Relaxed structures: P4/mmm TiAl(110) on Im-3m Cr(110)

3 cells of TiAl(110) on 4 of Cr(110), with [001] along [1-10]; the film is strained by +2.8% and −0.9% in the plane and −0.8% along its normal. The learned potential PET-MAD placed the film on the substrate, for up to three pairs of terminations. DFT then relaxed up to 6 Å on each side of the interface, with the rest of the substrate held and the rest of the film rigid, and the same atoms of each slab alone.

The interface (18 Al, 48 Cr and 18 Ti atoms), relaxed in r2SCAN+rVV10:
84
Lattice="0 4.173 0 -11.8031 0 0 0 0 35.84" pbc="T T F"
Cr -10.328 0 6.652
Cr -7.377 0 6.652
Cr -4.426 0 6.652
Cr -1.475 0 6.652
Cr -8.852 2.087 6.652
Cr -5.902 2.087 6.652
Cr -2.951 2.087 6.652
Cr 0 2.087 6.652
Cr -8.852 0 8.738
Cr -5.902 0 8.738
Cr -2.951 0 8.738
Cr 0 0 8.738
Cr -10.328 2.087 8.738
Cr -7.377 2.087 8.738
Cr -4.426 2.087 8.738
Cr -1.475 2.087 8.738
Cr -10.328 0 10.825
Cr -7.377 0 10.825
Cr -4.426 0 10.825
Cr -1.475 0 10.825
Cr -8.852 2.087 10.825
Cr -5.902 2.087 10.825
Cr -2.951 2.087 10.825
Cr 0 2.087 10.825
Cr -11.801 0.015 12.912
Cr -8.855 0.011 12.911
Cr -10.328 2.107 12.912
Cr -7.376 2.084 12.909
Cr -4.426 2.07 12.909
Cr -1.476 2.091 12.908
Cr -5.902 4.157 12.908
Cr -2.95 4.162 12.907
Cr -1.474 0.016 14.991
Cr -10.329 0.06 15.007
Cr -5.899 2.037 14.996
Cr -8.853 2.119 14.995
Cr -2.952 2.051 14.99
Cr 0.001 2.135 14.999
Cr -4.427 4.117 14.992
Cr -7.376 4.166 14.99
Cr -8.835 0.076 17.083
Cr -0.013 0.122 17.102
Cr -4.421 1.937 17.099
Cr -7.389 2.072 17.066
Cr -1.466 2.128 17.066
Cr -10.332 2.236 17.132
Cr -5.884 4.047 17.099
Cr -2.972 4.086 17.074
Ti -10.201 0.91 19.369
Ti -6.298 1.107 19.361
Ti -2.324 1.054 19.355
Al -0.35 3.042 19.413
Al -8.255 3.088 19.421
Al -4.315 3.211 19.401
Ti -8.23 1.018 21.413
Ti -0.377 1.004 21.401
Ti -4.309 1.062 21.392
Al -10.205 3.076 21.375
Al -6.27 3.143 21.366
Al -2.344 3.126 21.359
Al -4.308 3.126 23.348
Ti -10.202 1.02 23.379
Ti -6.279 1.035 23.383
Ti -2.343 1.03 23.39
Al -8.242 3.111 23.354
Al -0.372 3.106 23.351
Ti -8.24 1.028 25.332
Ti -4.306 1.028 25.332
Ti -0.371 1.028 25.332
Al -10.208 3.113 25.338
Al -6.273 3.113 25.338
Al -2.339 3.113 25.338
Ti -10.206 1.026 27.283
Ti -6.271 1.026 27.283
Ti -2.337 1.026 27.283
Al -8.24 3.113 27.315
Al -4.306 3.113 27.315
Al -0.371 3.113 27.315
Ti -8.242 1.028 29.226
Ti -4.308 1.028 29.226
Ti -0.373 1.028 29.226
Al -10.209 3.112 29.237
Al -6.274 3.112 29.237
Al -2.34 3.112 29.237

The strained slab of P4/mmm TiAl(110) alone (18 Al and 18 Ti atoms), relaxed in r2SCAN+rVV10:
36
Lattice="0 4.173 0 -11.8031 0 0 0 0 23.04" pbc="T T F"
Al -8.24 3.118 6.646
Al -4.306 3.118 6.645
Al -0.371 3.118 6.645
Ti -10.207 1.031 6.658
Ti -6.274 1.032 6.658
Ti -2.339 1.031 6.658
Al -10.207 3.118 8.538
Al -6.272 3.118 8.538
Al -2.338 3.118 8.538
Ti -8.239 1.032 8.6
Ti -4.304 1.032 8.599
Ti -0.37 1.032 8.599
Al -8.238 3.118 10.538
Al -4.304 3.118 10.538
Al -0.37 3.118 10.538
Ti -10.206 1.032 10.555
Ti -6.271 1.032 10.554
Ti -2.337 1.032 10.555
Ti -8.238 1.032 12.486
Ti -4.303 1.032 12.486
Ti -0.369 1.032 12.486
Al -10.206 3.118 12.491
Al -6.271 3.118 12.491
Al -2.337 3.118 12.491
Ti -10.204 1.03 14.437
Ti -6.269 1.03 14.437
Ti -2.335 1.03 14.437
Al -8.238 3.118 14.469
Al -4.304 3.118 14.469
Al -0.369 3.118 14.469
Ti -8.24 1.033 16.379
Ti -4.306 1.033 16.379
Ti -0.371 1.033 16.379
Al -10.207 3.116 16.391
Al -6.272 3.116 16.391
Al -2.338 3.116 16.391
